Relaxed surfaces of NaGdTi2O6 (Pmn21)

Miller indices refer to the conventional cell with roughly a = 7.6 Å, b = 5.5 Å, c = 5.3 Å. A slab's termination, or an adsorbate's site, needn't be the most stable one. Unless it was free, the lattice is the bulk crystal's, which may come from another functional.

A (010) slab (4 Gd, 4 Na, 24 O and 8 Ti atoms, net moment 28 μB), relaxed in r2SCAN:
40
Lattice="5.3305 0 0 0 7.6033 0 0 0 25.8032" pbc="T T F"
O 3.667 1.627 7.834
O 3.667 5.977 7.834
O 0.5 0 8.49
Na 2.69 3.802 8.493
O 5.221 3.802 8.748
Ti 5.116 1.84 8.776
Ti 5.116 5.763 8.776
Gd 2.623 0 9.075
O 1.648 2.158 9.949
O 1.648 5.445 9.949
O 4.323 1.64 10.397
O 4.323 5.964 10.397
Gd 0.109 3.802 11.159
O 2.367 0 11.406
Ti 2.606 1.919 11.553
O 3.217 3.802 11.64
Ti 2.606 5.684 11.553
Na 5.299 0 11.793
O 1.115 2.274 12.608
O 1.115 5.329 12.608
O 3.78 1.528 13.195
O 3.78 6.076 13.195
Na 2.634 3.802 14.01
O 0.551 0 14.163
Ti 5.271 1.883 14.251
Ti 5.271 5.721 14.251
O 5.033 3.802 14.398
Gd 2.774 0 14.644
O 1.658 2.162 15.406
O 1.658 5.441 15.406
O 4.313 1.643 15.855
O 4.313 5.96 15.855
Gd 5.289 3.802 16.728
Ti 2.451 1.962 17.027
Ti 2.451 5.642 17.027
O 2.556 0 17.055
Na 0.025 0 17.31
O 3.165 3.802 17.313
O 1.002 2.175 17.969
O 1.002 5.428 17.969

A (210) slab (8 Gd, 8 Na, 48 O and 16 Ti atoms, net moment 56 μB), relaxed in r2SCAN:
80
Lattice="5.3305 0 0 0 13.3553 0 0 0 28.1084" pbc="T T F"
O 2.667 1.235 7.549
O 3.24 7.779 7.637
Na 2.753 12.427 8.184
O 0.643 5.43 8.502
Gd 2.778 5.892 8.722
O 1.303 10.122 8.657
O 5.026 12.409 8.739
Ti 2.668 2.312 8.837
Ti 2.722 8.969 8.816
O 3.742 3.852 8.927
O 0.933 2.735 9.395
O 3.992 9.903 9.762
Ti 0.228 11.119 9.819
Ti 0.106 4.448 9.865
O 2.253 7.72 10.062
Gd 0.067 0.74 10.16
O 3.198 1.269 10.295
Na 0.017 7.897 10.343
O 1.618 12.236 10.556
O 4.204 5.875 10.681
O 1.546 5.19 10.993
O 4.237 12.242 11.32
O 0.65 9.872 11.637
Na 2.712 3.23 11.748
O 4.996 3.344 11.754
Ti 2.792 6.668 11.775
Gd 2.916 10.298 11.886
Ti 2.772 13.315 11.863
O 1.111 1.028 12.144
O 3.824 8.184 12.301
O 1.146 7.331 12.613
O 3.786 1.094 13.002
Gd 0.157 5.268 13.003
Ti 0.062 2.227 13.174
O 3.215 5.622 13.241
Ti 0.204 8.904 13.168
O 2.352 12.117 13.227
Na 0.082 12.383 13.394
O 1.519 3.356 13.715
O 4.285 10.356 13.903
O 1.619 9.677 14.205
O 4.184 3.321 14.393
Na 2.748 7.65 14.715
O 0.55 1.056 14.867
Ti 2.727 4.451 14.935
O 5.017 7.916 14.881
Ti 2.869 11.129 14.941
Gd 2.822 1.409 15.105
O 1.121 5.583 15.107
O 3.811 12.702 15.495
O 1.159 11.848 15.808
O 3.776 5.65 15.964
Ti 0.107 6.717 16.246
Gd 0.251 9.735 16.223
Ti 0.127 0.009 16.333
O 2.331 3.333 16.355
Na 0.047 3.448 16.36
O 3.315 10.161 16.472
O 1.572 7.791 16.789
O 4.211 1.488 17.115
O 1.538 0.802 17.427
O 4.283 7.797 17.552
O 0.533 5.409 17.813
Na 2.683 12.136 17.765
Gd 2.732 5.937 17.948
O 4.919 12.313 18.046
Ti 2.772 2.23 18.244
Ti 2.894 8.914 18.29
O 1.327 10.13 18.346
O 3.598 3.943 18.714
O 1.077 2.825 19.182
Ti 0.003 4.366 19.272
Ti 0.056 11.064 19.292
Gd 0.113 0.786 19.386
O 2.36 7.624 19.369
O 3.968 9.911 19.452
O 3.309 1.248 19.606
Na 0.088 7.606 19.924
O 0.574 12.254 20.472
O 0.002 5.442 20.559

A (110) slab (6 Gd, 6 Na, 36 O and 12 Ti atoms, net moment 42 μB), relaxed in r2SCAN:
60
Lattice="5.3305 0 0 0 9.3781 0 0 0 28.9265" pbc="T T F"
O 0.576 6.519 7.628
O 3.105 9.264 7.653
O 3.585 5.097 7.98
Gd 2.562 7.077 8.082
Ti 5.067 5.495 8.845
Ti 2.662 0.662 9.148
O 1.22 1.783 9.461
Na 2.695 3.834 9.813
O 4.231 6.706 10.002
O 2.179 8.504 9.973
O 5.05 3.966 10.083
O 1.608 5.9 10.122
O 3.911 1.329 10.349
Na 5.285 8.676 10.3
Ti 0.206 2.343 10.916
Ti 2.685 6.982 11.229
O 1.591 3.252 11.873
Gd 0.175 5.257 11.98
O 0.595 0.729 12.109
O 3.82 8.312 12.245
O 1.142 7.366 12.298
O 3.252 5.573 12.351
Gd 2.848 1.005 12.517
O 4.24 3.036 12.535
Ti 0.085 8.643 13.29
Ti 2.839 3.938 13.435
O 1.162 4.884 14.04
O 4.276 0.407 14.45
O 2.368 2.341 14.356
Na 2.743 7.009 14.351
O 1.611 9.103 14.477
Na 0.077 2.5 14.575
O 5.033 7.169 14.57
O 3.827 4.626 14.887
Ti 0.174 5.572 15.491
Ti 2.75 0.867 15.637
O 1.574 6.474 16.392
Gd 0.182 8.504 16.409
O 3.807 2.143 16.629
O 0.587 3.937 16.575
O 1.155 1.198 16.682
O 3.26 8.78 16.818
Gd 2.84 4.252 16.946
O 4.256 6.258 17.054
Ti 0.02 2.527 17.698
Ti 2.871 7.166 18.01
Na 2.62 0.834 18.627
O 1.246 8.18 18.577
O 4.273 3.61 18.804
O 2.385 5.544 18.844
O 1.565 2.803 18.925
O 4.844 1.006 18.953
Na 0.03 5.676 19.114
O 3.885 7.726 19.466
Ti 5.327 8.848 19.778
Ti 2.401 4.014 20.082
Gd 5.228 2.433 20.844
O 0.92 4.413 20.947
O 0.439 0.246 21.273
O 3.241 2.991 21.298

A (211) slab (8 Gd, 8 Na, 48 O and 16 Ti atoms, net moment 56 μB), relaxed in r2SCAN with the first 32 atoms held:
80
Lattice="7.652 0 0 -0.2253 10.7848 0 0 0 25.8398" pbc="T T F"
O 2.778 0.723 11.023
Gd 6.131 8.907 11.426
Ti 4.583 0.674 11.542
O 2.705 5.693 11.539
O 6.491 6.614 11.524
Na 2.494 8.861 11.472
Ti 0.867 0.627 11.645
Na 2.843 3.306 11.633
Ti 4.58 5.991 11.617
Ti 0.644 6.094 11.57
Gd 6.739 3.173 11.766
O 6.643 0.702 11.943
O 5.033 4.484 12.644
O 1.061 2.282 12.651
O 4.257 9.939 12.679
O 1.103 7.568 12.758
O 4.277 1.849 13.082
O 0.543 4.948 13.083
O 1.095 10.375 13.146
O 4.336 7.123 13.2
O 6.491 8.795 13.719
Gd 2.417 6.195 14.122
O 6.643 2.981 14.235
O 2.778 3.901 14.221
Na 6.433 6.149 14.168
Ti 0.644 8.746 14.238
Na 6.782 0.594 14.33
Ti 0.867 3.278 14.313
Ti 4.583 3.382 14.267
Ti 4.58 8.699 14.341
Gd 3.026 0.461 14.462
O 2.705 8.775 14.639
O 0.948 5.028 7.914
O 4.123 7.136 7.903
O 0.515 10.393 7.933
O 4.381 1.638 7.998
O 6.47 3.363 8.422
Na 6.493 0.745 8.628
Na 6.472 6.079 8.692
Gd 2.496 0.778 8.804
Ti 0.609 3.607 8.892
Ti 4.379 8.54 8.929
O 6.397 8.479 8.939
O 2.622 9.259 8.858
Ti 4.677 3.112 8.957
O 2.685 3.388 9.004
Ti 0.57 8.956 8.97
Gd 2.718 5.845 9.07
O 0.608 1.782 9.949
O 4.728 5.015 9.94
O 1.055 7.141 9.929
O 4.827 10.339 10.096
O 0.366 4.508 10.484
O 4.255 7.69 10.538
O 4.981 2.344 10.584
O 0.439 9.776 10.619
O 1.249 1.702 15.305
O 0.551 7.136 15.332
O 5.109 4.876 15.386
O 4.772 10.359 15.363
O 4.499 2.261 15.826
O 0.645 4.383 15.947
O 4.965 7.685 15.898
O 0.337 9.819 15.884
O 2.779 6.036 16.63
Gd 6.481 3.317 16.825
Ti 4.7 5.787 16.872
Ti 0.845 6.238 16.915
O 2.857 0.364 16.995
Ti 4.836 0.36 16.998
Ti 1.012 0.925 16.955
Na 2.75 3.465 16.996
O 6.611 1.018 17.078
Gd 6.625 8.558 17.143
Na 2.793 8.693 17.109
O 6.586 6.157 17.342
O 0.93 2.367 17.895
O 4.745 4.356 17.912
O 0.926 7.668 17.959
O 4.885 9.727 18.009

A (100) slab (4 Gd, 4 Na, 24 O and 8 Ti atoms, net moment 28 μB), relaxed in r2SCAN with the first 15 atoms held:
40
Lattice="5.3305 0 0 0 5.4898 0 0 0 29.0394" pbc="T T F"
O 3.722 0.278 13.039
O 4.17 2.957 13.108
Ti 0.086 1.296 13.413
Ti 2.752 4.194 13.372
O 1.505 2.533 13.677
O 1.057 5.212 13.746
Na 2.67 1.208 15.293
O 4.948 1.48 15.293
Gd 0.091 3.772 15.293
O 3.146 4.237 15.293
O 1.057 5.212 16.841
O 1.505 2.533 16.909
Ti 0.086 1.296 17.174
Ti 2.752 4.194 17.214
O 4.17 2.957 17.479
O 5.069 1.558 7.694
O 3.108 4.226 7.706
Na 2.734 1.139 7.841
Gd 5.225 3.737 7.912
O 1.037 5.191 9.242
O 1.574 2.533 9.353
Ti 0.01 1.254 9.549
Ti 2.654 4.127 9.547
O 4.246 3.017 9.841
O 3.718 0.322 9.901
O 0.478 1.255 11.494
Gd 2.73 1.715 11.511
O 2.309 4.015 11.495
Na 0.001 4.288 11.538
O 3.733 0.264 17.577
O 0.491 1.269 19.103
O 2.248 4.04 19.111
Gd 2.811 1.674 19.22
Na 5.254 4.297 19.243
O 3.822 0.145 20.708
O 4.148 2.796 20.739
Ti 0.13 1.458 20.907
Ti 2.556 4.272 20.914
O 1.564 2.527 21.222
O 1.174 5.316 21.368
